Relaxed structures: P-4m2 AlGaAs2(100) [zincblende (110)] on I-42d CuAlSe2(110)

2 cells of AlGaAs2(100) on 1 of CuAlSe2(110), with [01-1] along [1-11]; the film is strained by −1.3% and −2.9% in the plane and +1.5% along its normal. The learned potential PET-MAD placed the film on the substrate, for up to three pairs of terminations. DFT then relaxed up to 6 Å on each side of the interface, with the rest of the substrate held and the rest of the film rigid, and the same atoms of each slab alone.

The strained slab of P-4m2 AlGaAs2(100) [zincblende (110)] alone (12 Al, 24 As and 12 Ga atoms), relaxed in r2SCAN+rVV10:
48
Lattice="6.7721 0 0 -2.1821 6.4109 0 0 0 35.84" pbc="T T F"
As 3.33 2.438 6.497
As -1.148 5.644 6.497
Al 3.145 0.146 7.177
Al 5.44 3.351 7.177
Ga 2.418 3.092 8.697
Ga -2.059 6.297 8.697
As 0.112 2.318 8.806
As 2.408 5.523 8.806
As 3.483 2.327 10.796
Al -0.995 3.108 10.839
As -0.994 5.532 10.796
Al 1.3 6.314 10.839
As 0.11 2.321 12.851
Ga 2.402 3.101 12.852
As 2.405 5.526 12.851
Ga -2.075 6.307 12.852
As 3.504 2.296 14.88
Al -0.99 3.09 14.879
As -0.974 5.502 14.88
Al 1.304 6.296 14.879
As 0.11 2.321 16.908
Ga 2.402 3.101 16.909
As 2.405 5.526 16.908
Ga -2.075 6.307 16.909
As 3.504 2.296 18.937
Al -0.99 3.09 18.936
As -0.974 5.502 18.937
Al 1.304 6.296 18.936
As 0.11 2.321 20.965
Ga 2.402 3.101 20.966
As 2.405 5.526 20.965
Ga -2.075 6.307 20.966
As 3.504 2.296 22.994
Al -0.99 3.09 22.993
As -0.974 5.502 22.994
Al 1.304 6.296 22.993
As 0.081 2.328 25.047
Ga 2.381 3.105 24.992
As 2.376 5.534 25.047
Ga -2.096 6.311 24.992
As 3.507 2.301 27.011
As -0.971 5.506 27.011
Al -0.977 3.087 27.154
Al 1.318 6.292 27.154
Ga 6.523 0.138 28.614
Ga 2.046 3.344 28.614
As -0.045 2.418 29.334
As 2.249 5.623 29.334

The interface (24 Al, 24 As, 12 Cu, 12 Ga and 24 Se atoms), relaxed in r2SCAN+rVV10:
96
Lattice="6.7721 0 0 -2.1821 6.4109 0 0 0 60.48" pbc="T T F"
Se 3.432 2.434 6.929
Se -1.087 5.699 7.324
Cu 5.287 3.404 7.936
Al 3.074 0.429 7.969
Cu 2.54 2.913 9.072
Se 0.108 2.388 9.333
Se 2.338 5.476 9.262
Al 4.545 6.397 9.277
Al -1.056 3.22 11.242
Cu 1.213 6.386 11.185
Se 3.455 2.398 11.266
Se -1.074 5.612 11.258
Cu 0 0 13.221
Se 0.033 2.411 13.213
Al 2.295 3.205 13.221
Se 2.319 5.603 13.229
Al 3.386 0 15.192
Se 3.41 2.398 15.184
Cu -1.091 3.205 15.192
Se -1.058 5.616 15.2
Al 0 0 17.163
Se 0.023 2.398 17.171
Cu 2.295 3.205 17.163
Se 2.328 5.616 17.155
Cu 3.386 0 19.134
Se 3.419 2.411 19.142
Al -1.091 3.205 19.134
Se -1.068 5.603 19.126
Cu 0 0 21.105
Se 0.033 2.411 21.097
Al 2.295 3.205 21.105
Se 2.319 5.603 21.114
Al 3.386 0 23.077
Se 3.41 2.398 23.069
Cu -1.091 3.205 23.077
Se -1.058 5.616 23.085
Cu 2.292 3.204 25.044
Se 2.321 5.611 25.037
Al 4.579 6.409 25.038
Se 0.019 2.398 25.068
Se 3.403 2.396 27.023
Al 5.65 3.219 27.012
Se -1.07 5.608 26.989
Cu 1.202 6.395 27.022
Se 0.058 2.365 28.968
Al 2.353 3.233 29.018
Se 2.318 5.605 28.974
Cu 4.591 6.338 29.002
As -1.07 5.614 30.912
As 3.467 2.319 30.976
Ga -1.056 3.239 31.093
Ga 1.215 6.29 31.06
As 0.105 2.312 33.021
Al 2.385 3.12 33.024
As 2.415 5.534 33.035
Al -2.062 6.298 33.001
As 3.485 2.327 35.049
Ga -0.996 3.118 35.053
As -0.993 5.538 35.056
Ga 1.297 6.316 35.056
As 0.108 2.32 37.08
Al 2.386 3.114 37.08
As 2.403 5.525 37.08
Al -2.091 6.319 37.08
As 3.487 2.344 39.108
Ga -0.994 3.125 39.109
As -0.99 5.55 39.108
Ga 1.301 6.33 39.109
As 0.108 2.32 41.137
Al 2.386 3.114 41.137
As 2.403 5.525 41.137
Al -2.091 6.319 41.137
As 3.487 2.344 43.165
Ga -0.994 3.125 43.166
As -0.99 5.55 43.165
Ga 1.301 6.33 43.166
As 0.108 2.32 45.194
Al 2.386 3.114 45.194
As 2.403 5.525 45.194
Al -2.091 6.319 45.194
As 3.487 2.344 47.222
Ga -0.994 3.125 47.223
As -0.99 5.55 47.222
Ga 1.301 6.33 47.223
Al 2.382 3.131 49.232
Al -2.095 6.337 49.232
As 0.094 2.346 49.269
As 2.389 5.551 49.269
As 3.491 2.341 51.257
As -0.986 5.547 51.257
Ga -0.978 3.116 51.369
Ga 1.317 6.322 51.369
Al 6.519 0.167 52.885
Al 2.042 3.373 52.885
As -0.066 2.459 53.568
As 2.229 5.664 53.568

The strained slab of P-4m2 AlGaAs2(100) [zincblende (110)] alone (12 Al, 24 As and 12 Ga atoms), relaxed in r2SCAN+rVV10:
48
Lattice="6.7721 0 0 -2.1821 6.4109 0 0 0 35.84" pbc="T T F"
As 3.323 2.443 6.508
As -1.153 5.647 6.508
Ga 3.121 0.164 7.227
Ga 5.415 3.367 7.227
Al 2.393 3.11 8.686
Al -2.084 6.316 8.685
As 0.105 2.324 8.829
As 2.399 5.53 8.829
As 3.453 2.35 10.791
Ga -1.019 3.127 10.846
As -1.024 5.555 10.791
Ga 1.277 6.333 10.846
As 0.102 2.319 12.845
Al 2.38 3.113 12.845
As 2.397 5.525 12.845
Al -2.097 6.319 12.845
As 3.481 2.344 14.873
Ga -0.999 3.124 14.874
As -0.996 5.549 14.873
Ga 1.296 6.33 14.874
As 0.102 2.319 16.902
Al 2.38 3.113 16.902
As 2.397 5.525 16.902
Al -2.097 6.319 16.902
As 3.481 2.344 18.93
Ga -0.999 3.124 18.931
As -0.996 5.549 18.93
Ga 1.296 6.33 18.931
As 0.102 2.319 20.959
Al 2.38 3.113 20.959
As 2.397 5.525 20.959
Al -2.097 6.319 20.959
As 3.481 2.344 22.987
Ga -0.999 3.124 22.988
As -0.996 5.549 22.987
Ga 1.296 6.33 22.988
As 0.088 2.345 25.034
Al 2.377 3.131 24.997
As 2.383 5.551 25.034
Al -2.1 6.336 24.997
As 3.485 2.341 27.022
As -0.992 5.546 27.022
Ga -0.983 3.116 27.134
Ga 1.312 6.321 27.134
Al 6.514 0.167 28.65
Al 2.037 3.372 28.65
As -0.072 2.458 29.333
As 2.223 5.663 29.333
